Relaxed surfaces of Nb3Te2 (I4/mmm)

Miller indices refer to the conventional cell with roughly a = 3.5 Å, c = 19.2 Å. A slab's termination, or an adsorbate's site, needn't be the most stable one. Unless it was free, the lattice is the bulk crystal's, which may come from another functional.

A (001) slab (6 Nb and 4 Te atoms), relaxed in r2SCAN:
10
Lattice="3.5141 0 0 0 3.5141 0 0 0 30.1952" pbc="T T F"
Te 0 0 7.383
Nb 1.757 1.757 8.859
Nb 0 0 10.369
Nb 1.757 1.757 11.88
Te 0 0 13.357
Te 1.757 1.757 16.838
Nb 0 0 18.316
Nb 1.757 1.757 19.826
Nb 0 0 21.336
Te 1.757 1.757 22.812
